Relaxed structures from a DFT study of the aqueous equilibrium [Ru(H2O)6]²⁺ + C2H8N2 ⇌ [Ru(C2H8N2)(H2O)4]²⁺ + 2 H2O; ligand, in any protonation state: ethylenediamine

They can include metastable forms and fragments. Learned potentials proposed many of the starting structures.

A dissolved species (2 C, 16 H, 2 N, 4 O and 1 Ru atoms, charge +2, singlet), relaxed in B3LYP-D4 in a continuum of water:
25
pbc="F F F"
Ru -0.218 -0.48 0.451
N -0.782 0.253 -1.429
C 0.299 1.137 -1.944
C 0.815 1.978 -0.791
N 1.196 1.065 0.32
H -1.648 0.796 -1.345
H -0.983 -0.477 -2.119
H -0.06 1.774 -2.767
H 1.102 0.493 -2.334
H 0.021 2.644 -0.422
H 1.666 2.601 -1.108
H 1.298 1.604 1.185
H 2.127 0.678 0.133
O 1.195 -1.848 -0.413
O -1.635 0.862 1.347
O 0.394 -1.211 2.428
O -1.752 -2.045 0.527
H 1.686 -1.5 -1.176
H 0.783 -2.668 -0.733
H -1.302 1.316 2.139
H -2.446 0.414 1.637
H 0.42 -0.525 3.115
H 1.281 -1.605 2.436
H -1.558 -2.743 1.174
H -1.899 -2.512 -0.311

A dissolved species (2 C, 16 H, 2 N, 4 O and 1 Ru atoms, charge +2, singlet), relaxed in B3LYP-D4 in a continuum of water:
25
pbc="F F F"
Ru 0.296 0.056 -0.578
N 0.33 0.97 1.307
C -0.873 0.548 2.074
C -1.117 -0.926 1.804
N -1.173 -1.129 0.332
H 1.172 0.674 1.812
H 0.375 1.993 1.278
H -1.725 1.146 1.719
H -0.747 0.735 3.152
H -0.283 -1.528 2.195
H -2.044 -1.266 2.292
H -1.1 -2.128 0.122
H -2.097 -0.845 -0.012
O -1.266 1.371 -1.242
O 1.85 -1.262 0.101
O 1.854 1.326 -1.466
O 0.197 -0.94 -2.534
H 2.107 2.092 -0.927
H 2.712 -1.071 -0.305
H -1.095 2.311 -1.067
H 1.067 -1.176 -2.896
H -1.425 1.318 -2.199
H 1.61 1.699 -2.329
H -0.309 -1.768 -2.542
H 1.684 -2.2 -0.091

A dissolved species (2 C, 16 H, 2 N, 4 O and 1 Ru atoms, charge +2, singlet), relaxed in B3LYP-D4 in a continuum of water:
25
pbc="F F F"
Ru 0.284 0.114 -0.582
N 0.32 1.072 1.281
C -0.82 0.587 2.103
C -0.979 -0.904 1.868
N -1.081 -1.137 0.402
H 1.199 0.85 1.76
H 0.29 2.094 1.225
H -1.724 1.121 1.774
H -0.664 0.802 3.172
H -0.092 -1.443 2.234
H -1.862 -1.294 2.399
H -0.95 -2.134 0.206
H -2.036 -0.924 0.094
O -1.351 1.358 -1.209
O 1.942 -1.085 0.074
O 1.659 1.513 -1.563
O 0.249 -0.941 -2.506
H 2.055 1.15 -2.373
H 2.696 -1.063 -0.538
H -1.054 2.178 -1.637
H 0.211 -1.908 -2.428
H -1.936 0.934 -1.86
H 2.412 1.791 -1.018
H -0.508 -0.706 -3.068
H 1.742 -2.029 0.191

A dissolved species (2 C, 16 H, 2 N, 4 O and 1 Ru atoms, charge +2, singlet), relaxed in B3LYP-D4 in a continuum of water:
25
pbc="F F F"
Ru 0.243 0.042 -0.611
N 0.273 0.949 1.28
C -0.912 0.492 2.056
C -1.116 -0.988 1.784
N -1.18 -1.188 0.311
H 1.126 0.685 1.784
H 0.284 1.973 1.247
H -1.784 1.066 1.708
H -0.784 0.68 3.133
H -0.261 -1.565 2.166
H -2.028 -1.356 2.279
H -1.072 -2.184 0.098
H -2.116 -0.936 -0.022
O -1.358 1.328 -1.243
O 1.804 -1.293 0.022
O 1.716 1.373 -1.55
O 0.134 -0.938 -2.569
H 2.598 1.34 -1.144
H 2.604 -0.844 0.342
H -1.25 2.259 -0.987
H 0.913 -0.767 -3.124
H -1.473 1.343 -2.207
H 1.467 2.311 -1.526
H 0.057 -1.905 -2.535
H 2.113 -1.877 -0.691

A dissolved species with 12 outer waters (2 C, 40 H, 2 N, 16 O and 1 Ru atoms, charge +2, singlet), relaxed in B3LYP-D4 in a continuum of water:
61
pbc="F F F"
Ru 0.308 -0.02 -0.146
N 0.055 0.776 -2.068
C 1.133 1.763 -2.336
C 1.396 2.549 -1.063
N 1.637 1.596 0.052
H -0.854 1.243 -2.135
H 0.052 0.066 -2.805
H 0.861 2.439 -3.162
H 2.035 1.208 -2.629
H 0.513 3.152 -0.805
H 2.249 3.234 -1.197
H 1.521 2.094 0.939
H 2.612 1.286 0.034
O 1.884 -1.311 -0.874
O -1.296 1.226 0.574
O 0.628 -0.796 1.906
O -1.123 -1.668 -0.513
H 2.639 -0.869 -1.348
H 1.496 -1.969 -1.5
H -0.929 2.013 1.051
H -1.841 0.759 1.263
H 0.444 -0.143 2.624
H 1.559 -1.103 2.007
H -1.369 -2.126 0.326
H -0.674 -2.336 -1.084
O -1.49 -2.478 2.036
H -0.612 -2.043 2.161
H -1.432 -3.356 2.44
O -1.127 -1.761 -4.292
H -0.736 -1.012 -4.768
H -1.811 -1.365 -3.698
O -0.106 3.12 2.122
H -0.616 3.897 2.392
H -0.16 2.489 2.878
O -3.049 1.851 -1.519
H -2.477 1.728 -0.73
H -3.116 0.945 -1.888
O 0.37 -2.967 -2.385
H -0.101 -2.569 -3.164
H 0.491 -3.907 -2.581
O 3.154 -1.687 1.506
H 3.496 -2.552 1.779
H 2.781 -1.806 0.6
O 4.64 0.51 0.737
H 4.24 -0.294 1.143
H 5.556 0.534 1.049
O -0.356 0.954 3.765
H -0.255 0.829 4.721
H -1.266 0.643 3.536
O -2.917 -0.827 -2.397
H -3.74 -1.338 -2.387
H -2.386 -1.159 -1.631
O -2.608 -0.007 2.577
H -2.446 -0.969 2.479
H -3.579 0.121 2.702
O 4.088 -0.118 -1.873
H 4.73 -0.758 -2.215
H 4.426 0.133 -0.978
O -5.31 0.378 2.892
H -5.677 0.921 2.176
H -5.536 0.861 3.703
